Relaxed point defects in FeGa (R-3m)

Each is one defect in a periodic cell, named by the atoms that it adds and removes. Nearby atoms may have rearranged, and its site needn't be the most stable one. Unless it was free, the lattice is the bulk crystal's, which may come from another functional.

One interstitial Cu atom (CuFe39Ga39, net moment 92.3 μB), relaxed in r2SCAN with the lattice free:
79
Lattice="-0.0082 -7.2675 10.3429 6.2254 -10.9224 15.4947 -0.0572 14.4776 2.5457" pbc="T T T"
Fe -0.019 9.719 1.903
Ga 0.025 11.945 3.101
Ga 0.001 9.73 4.548
Fe -0.03 7.178 5.113
Fe 0.022 12.007 5.674
Fe 1.279 0.736 5.824
Fe 1.338 6.367 7.067
Fe 0.033 8.642 7.058
Ga 2.058 -1.359 7.205
Ga 0.013 2.501 7.161
Ga 2.357 -4.26 7.729
Ga 2.386 4.159 7.738
Ga 1.342 10.777 7.723
Ga 2.134 1.185 8.329
Fe 2.129 8.419 8.349
Fe -0.027 4.686 8.369
Ga -0.026 7.148 8.998
Fe 1.282 -0.859 9.691
Fe -0.022 1.547 9.716
Fe 2.13 5.921 9.66
Ga 2.365 -3.07 10.33
Ga 1.367 3.575 10.317
Ga 1.967 -5.845 10.852
Fe 1.29 7.995 10.909
Fe 2.12 1.205 10.976
Fe -0.013 5.606 10.952
Cu 3.946 -6.836 11.671
Fe 1.461 -8.041 12.268
Fe 2.101 -1.296 12.25
Ga 2.18 6.037 12.315
Ga 3.877 -4.607 12.411
Ga 1.307 -3.687 12.893
Ga 3.778 0.527 12.876
Ga 2.385 2.98 12.886
Ga 3.77 -8.223 13.423
Ga 4.084 -2.257 13.518
Fe 1.338 0.726 13.536
Fe 2.121 -6.041 13.587
Fe 4.059 4.839 13.568
Fe 4.028 2.242 14.79
Fe 4.797 -4.446 14.874
Ga 2.098 -1.381 14.899
Fe 1.988 -8.611 14.981
Ga 2.354 4.079 15.444
Ga 2.353 -4.271 15.513
Ga 4.809 -0.075 15.485
Ga 3.702 -6.682 15.578
Ga 2.161 1.126 16.034
Ga 3.963 -9.733 16.09
Fe 4.866 4.176 16.089
Fe 4.029 -2.429 16.152
Ga 6.184 -3.697 16.78
Fe 4.863 -11.73 17.422
Fe 6.138 -9.39 17.443
Fe 4.026 -4.95 17.44
Ga 4.022 2.222 17.466
Fe 6.157 3.521 18.048
Ga 4.76 -7.341 18.064
Ga 3.785 -0.683 18.069
Fe 6.183 -5.31 18.674
Fe 4.83 -2.908 18.708
Fe 4.006 -9.712 18.756
Ga 6.196 -10.979 19.366
Fe 4.008 -12.215 19.994
Fe 6.181 -8.46 19.979
Ga 4.014 -4.978 20.058
Ga 3.739 0.564 20.55
Ga 3.75 -7.912 20.64
Ga 6.155 -6.255 21.204
Ga 4.007 -2.501 21.223
Fe 6.065 -12.613 21.329
Fe 4.841 -10.125 21.278
Fe 6.125 -15.721 22.551
Fe 4.815 -4.528 22.575
Ga 4.976 -0.271 22.703
Fe 6.165 -10.941 23.262
Ga 6.019 -13.474 23.814
Ga 6.113 -15.693 25.225
Fe 6.146 -13.46 26.465
